Relaxed structures: R-3m KErS2(10-14) on P63/mmc MoTe2(0001)

4 cells of KErS2(10-14) on 12 of MoTe2(0001), with [12-3-1] along [5-4-10]; the film is strained by −0.9% and −3.6% in the plane and +1.1% along its normal. The learned potential PET-MAD placed the film on the substrate, for up to three pairs of terminations. DFT then relaxed up to 6 Å on each side of the interface, with the rest of the substrate held and the rest of the film rigid, and the same atoms of each slab alone.

The interface (28 Er, 28 K, 48 Mo, 56 S and 96 Te atoms), relaxed in r2SCAN+rVV10:
256
Lattice="-1.7729 9.2123 0 -14.1833 0 0 0 0 60.48" pbc="T T F"
Te -12.415 1.024 7.03
Te -8.869 1.024 7.03
Te -5.324 1.024 7.03
Te -1.778 1.024 7.03
Te -14.188 4.094 7.03
Te -10.642 4.094 7.03
Te -7.097 4.094 7.03
Te -3.551 4.094 7.03
Te -12.415 7.165 7.03
Te -8.869 7.165 7.03
Te -5.324 7.165 7.03
Te -1.778 7.165 7.03
Mo -14.19 2.048 8.819
Mo -10.644 2.048 8.819
Mo -7.099 2.048 8.819
Mo -3.553 2.048 8.819
Mo -12.417 5.119 8.819
Mo -8.871 5.119 8.819
Mo -5.326 5.119 8.819
Mo -1.78 5.119 8.819
Mo -14.19 8.19 8.819
Mo -10.644 8.19 8.819
Mo -7.099 8.19 8.819
Mo -3.553 8.19 8.819
Te -12.416 1.024 10.613
Te -8.87 1.024 10.613
Te -5.325 1.024 10.613
Te -1.779 1.024 10.613
Te -14.189 4.094 10.613
Te -10.643 4.094 10.613
Te -7.098 4.094 10.613
Te -3.552 4.094 10.613
Te -12.416 7.165 10.613
Te -8.87 7.165 10.613
Te -5.325 7.165 10.613
Te -1.779 7.165 10.613
Te -14.183 2.047 14.091
Te -10.637 2.047 14.091
Te -7.092 2.047 14.091
Te -3.546 2.047 14.091
Te -12.41 5.118 14.091
Te -8.865 5.118 14.091
Te -5.319 5.118 14.091
Te -1.773 5.118 14.091
Te -14.183 8.189 14.091
Te -10.637 8.189 14.091
Te -7.092 8.189 14.091
Te -3.546 8.189 14.091
Mo -12.41 1.024 15.886
Mo -8.865 1.024 15.886
Mo -5.319 1.024 15.886
Mo -1.773 1.024 15.886
Mo -14.183 4.094 15.886
Mo -10.637 4.094 15.886
Mo -7.092 4.094 15.886
Mo -3.546 4.094 15.886
Mo -12.41 7.165 15.886
Mo -8.865 7.165 15.886
Mo -5.319 7.165 15.886
Mo -1.773 7.165 15.886
Te -14.183 2.047 17.682
Te -10.637 2.047 17.682
Te -7.092 2.047 17.682
Te -3.546 2.047 17.682
Te -12.41 5.118 17.682
Te -8.865 5.118 17.682
Te -5.319 5.118 17.682
Te -1.773 5.118 17.682
Te -14.183 8.189 17.682
Te -10.637 8.189 17.682
Te -7.092 8.189 17.682
Te -3.546 8.189 17.682
Te -12.41 1.024 21.211
Te -8.865 1.024 21.211
Te -5.319 1.024 21.211
Te -1.773 1.024 21.211
Te -14.183 4.094 21.211
Te -10.637 4.094 21.211
Te -7.092 4.094 21.211
Te -3.546 4.094 21.211
Te -12.41 7.165 21.211
Te -8.865 7.165 21.211
Te -5.319 7.165 21.211
Te -1.773 7.165 21.211
Mo -14.183 2.047 23.006
Mo -10.637 2.047 23.006
Mo -7.092 2.047 23.006
Mo -3.546 2.047 23.006
Mo -12.41 5.118 23.006
Mo -8.865 5.118 23.006
Mo -5.319 5.118 23.006
Mo -1.773 5.118 23.006
Mo -14.183 8.189 23.006
Mo -10.637 8.189 23.006
Mo -7.092 8.189 23.006
Mo -3.546 8.189 23.006
Te -12.41 1.024 24.801
Te -8.865 1.024 24.801
Te -5.319 1.024 24.801
Te -1.773 1.024 24.801
Te -14.183 4.094 24.801
Te -10.637 4.094 24.801
Te -7.092 4.094 24.801
Te -3.546 4.094 24.801
Te -12.41 7.165 24.801
Te -8.865 7.165 24.801
Te -5.319 7.165 24.801
Te -1.773 7.165 24.801
Te -14.176 2.042 28.251
Te -10.622 2.039 28.284
Te -3.564 2.042 28.28
Te -7.083 2.056 28.329
Te -12.39 5.105 28.272
Te -8.854 5.12 28.325
Te -5.336 5.122 28.305
Te -1.778 5.115 28.262
Te -14.168 8.175 28.262
Te -10.608 8.181 28.306
Te -7.091 8.184 28.324
Te -3.553 8.187 28.273
Mo -1.766 1.037 30.048
Mo -14.181 4.087 30.046
Mo -12.414 1.01 30.054
Mo -8.869 1.016 30.095
Mo -5.306 1.016 30.114
Mo -10.639 4.078 30.09
Mo -7.093 4.106 30.13
Mo -3.545 4.094 30.064
Mo -12.403 7.149 30.066
Mo -8.854 7.159 30.13
Mo -5.304 7.169 30.101
Mo -1.766 7.167 30.052
Te -14.174 2.052 31.846
Te -1.762 5.12 31.843
Te -14.175 8.176 31.85
Te -3.512 8.218 31.849
Te -10.667 2.021 31.868
Te -7.091 2.041 31.889
Te -3.516 2.058 31.869
Te -12.427 5.096 31.86
Te -8.893 5.108 31.923
Te -5.288 5.121 31.887
Te -10.653 8.178 31.883
Te -7.062 8.181 31.924
K -3.96 4.205 35.202
K -15.048 6.521 35.228
S -13.109 0.478 35.268
S -9.998 2.784 35.313
S -6.897 5.074 35.275
S -3.805 7.351 35.327
K -11.956 8.835 35.254
K -7.075 1.926 35.41
Er -1.503 0.711 35.69
S -4.154 1.093 35.671
Er -12.586 3.039 35.683
S -1.058 3.393 35.666
Er -9.476 5.34 35.653
S -12.137 5.717 35.681
Er -6.391 7.638 35.653
S -9.044 8.014 35.667
S -1.531 0.778 38.297
S -12.618 3.084 38.292
S -9.51 5.389 38.283
S -6.415 7.69 38.282
Er -4.194 1.154 38.404
K -9.711 2.27 38.418
Er -1.097 3.469 38.398
K -6.601 4.574 38.394
Er -12.17 5.771 38.402
K -3.508 6.86 38.411
Er -9.071 8.064 38.399
K -14.58 9.168 38.392
S -6.823 1.49 38.605
S -3.722 3.787 38.594
S -14.801 6.096 38.595
S -11.698 8.404 38.598
S -4.14 1.106 41.139
S -1.038 3.409 41.139
S -12.118 5.712 41.139
S -9.016 8.015 41.139
K -1.258 0.299 41.348
Er -6.798 1.452 41.348
K -12.338 2.602 41.348
Er -3.695 3.756 41.348
K -9.236 4.905 41.348
Er -14.776 6.059 41.348
K -6.133 7.208 41.348
Er -11.673 8.362 41.348
S -9.457 1.796 41.556
S -6.354 4.099 41.556
S -3.252 6.402 41.556
S -14.332 8.705 41.556
S -6.736 1.435 44.084
S -3.634 3.738 44.084
S -14.714 6.041 44.084
S -11.612 8.344 44.084
K -3.853 0.628 44.292
Er -9.393 1.781 44.292
K -0.751 2.931 44.292
Er -6.291 4.085 44.292
K -11.832 5.234 44.292
Er -3.188 6.388 44.292
K -8.729 7.537 44.292
Er -14.269 8.691 44.292
S -12.053 2.125 44.501
S -8.95 4.428 44.501
S -5.848 6.731 44.501
S -2.745 9.034 44.501
S -9.332 1.764 47.028
S -6.23 4.067 47.028
S -3.127 6.37 47.028
S -14.208 8.673 47.028
K -6.449 0.957 47.237
Er -11.989 2.11 47.237
K -3.347 3.26 47.237
Er -8.887 4.413 47.237
K -14.428 5.563 47.237
Er -5.784 6.716 47.237
K -11.325 7.866 47.237
Er -2.682 9.02 47.237
S -3.568 0.151 47.445
S -14.649 2.454 47.445
S -11.546 4.757 47.445
S -8.444 7.06 47.445
S -11.975 2.083 50.032
S -8.873 4.386 50.032
S -5.77 6.69 50.032
S -2.667 8.993 50.032
Er -3.531 0.129 50.228
K -9.108 1.333 50.239
Er -14.612 2.433 50.228
K -6.006 3.636 50.239
Er -11.509 4.736 50.228
K -2.903 5.939 50.239
Er -8.407 7.039 50.228
K -13.984 8.242 50.239
S -6.21 0.534 50.308
S -3.108 2.838 50.308
S -14.188 5.141 50.308
S -11.086 7.444 50.308
S -3.58 0.204 52.992
Er -6.254 0.612 52.966
S -14.661 2.507 52.992
Er -3.151 2.916 52.966
S -11.558 4.811 52.992
Er -14.232 5.219 52.966
S -8.456 7.114 52.992
Er -11.129 7.522 52.966
S -8.839 0.875 53.395
K -11.757 1.69 53.403
S -5.736 3.178 53.395
K -8.654 3.994 53.403
S -2.634 5.481 53.395
K -5.552 6.297 53.403
S -13.715 7.784 53.395
K -2.449 8.6 53.403

The strained slab of R-3m KErS2(10-14) alone (28 Er, 28 K and 56 S atoms), relaxed in r2SCAN+rVV10:
112
Lattice="-1.7729 9.2123 0 -14.1833 0 0 0 0 32" pbc="T T F"
K -7.082 1.938 6.926
K -3.981 4.241 6.946
K -15.061 6.543 6.923
K -11.96 8.846 6.939
S -13.121 0.489 6.972
S -10.018 2.792 6.973
S -6.916 5.095 6.972
S -3.813 7.398 6.973
Er -1.507 0.729 7.42
S -4.168 1.11 7.385
Er -12.587 3.032 7.42
S -1.064 3.413 7.385
Er -9.485 5.335 7.42
S -12.146 5.716 7.385
Er -6.382 7.638 7.42
S -9.043 8.02 7.385
S -1.545 0.796 10.026
S -12.625 3.099 10.026
S -9.523 5.402 10.026
S -6.42 7.705 10.026
Er -4.21 1.182 10.121
K -9.714 2.275 10.107
Er -1.107 3.485 10.121
K -6.613 4.577 10.108
Er -12.188 5.788 10.121
K -3.509 6.881 10.107
Er -9.085 8.091 10.121
K -14.591 9.183 10.107
S -6.834 1.507 10.311
S -3.731 3.81 10.311
S -14.812 6.113 10.311
S -11.71 8.416 10.311
S -4.158 1.133 12.862
S -1.055 3.436 12.862
S -12.136 5.739 12.862
S -9.034 8.042 12.862
K -1.275 0.327 13.071
Er -6.815 1.48 13.071
K -12.356 2.63 13.071
Er -3.712 3.783 13.071
K -9.253 4.933 13.071
Er -14.793 6.086 13.071
K -6.151 7.236 13.071
Er -11.691 8.389 13.071
S -9.474 1.823 13.279
S -6.372 4.127 13.279
S -3.269 6.429 13.279
S -14.35 8.733 13.279
S -6.754 1.462 15.807
S -3.651 3.765 15.807
S -14.732 6.068 15.807
S -11.63 8.371 15.807
K -3.871 0.655 16.015
Er -9.411 1.809 16.015
K -0.768 2.958 16.015
Er -6.308 4.112 16.015
K -11.849 5.262 16.015
Er -3.206 6.415 16.015
K -8.747 7.565 16.015
Er -14.287 8.718 16.015
S -12.07 2.152 16.224
S -8.968 4.455 16.224
S -5.865 6.758 16.224
S -2.763 9.062 16.224
S -9.35 1.791 18.751
S -6.247 4.094 18.751
S -3.145 6.397 18.751
S -14.226 8.7 18.751
K -6.467 0.984 18.96
Er -12.007 2.138 18.96
K -3.365 3.288 18.96
Er -8.904 4.441 18.96
K -14.445 5.591 18.96
Er -5.802 6.744 18.96
K -11.343 7.894 18.96
Er -2.699 9.047 18.96
S -3.586 0.178 19.168
S -0.483 2.481 19.168
S -11.564 4.784 19.168
S -8.461 7.087 19.168
S -11.993 2.111 21.755
S -8.89 4.414 21.755
S -5.788 6.717 21.755
S -2.685 9.02 21.755
Er -3.549 0.157 21.951
S -6.228 0.562 22.03
K -9.126 1.36 21.962
Er -14.63 2.46 21.951
S -3.125 2.865 22.03
K -6.023 3.663 21.962
Er -11.527 4.763 21.951
S -14.206 5.168 22.03
K -2.921 5.966 21.962
Er -8.425 7.066 21.951
S -11.103 7.471 22.03
K -14.001 8.269 21.962
S -3.598 0.232 24.715
Er -6.271 0.64 24.689
S -0.495 2.535 24.715
Er -3.169 2.943 24.689
S -11.576 4.838 24.715
Er -14.249 5.246 24.689
S -8.473 7.141 24.715
Er -11.147 7.549 24.689
S -8.857 0.902 25.118
K -11.774 1.718 25.125
S -5.754 3.205 25.118
K -8.672 4.021 25.125
S -2.651 5.508 25.118
K -5.569 6.324 25.125
S -13.732 7.811 25.118
K -2.467 8.627 25.125
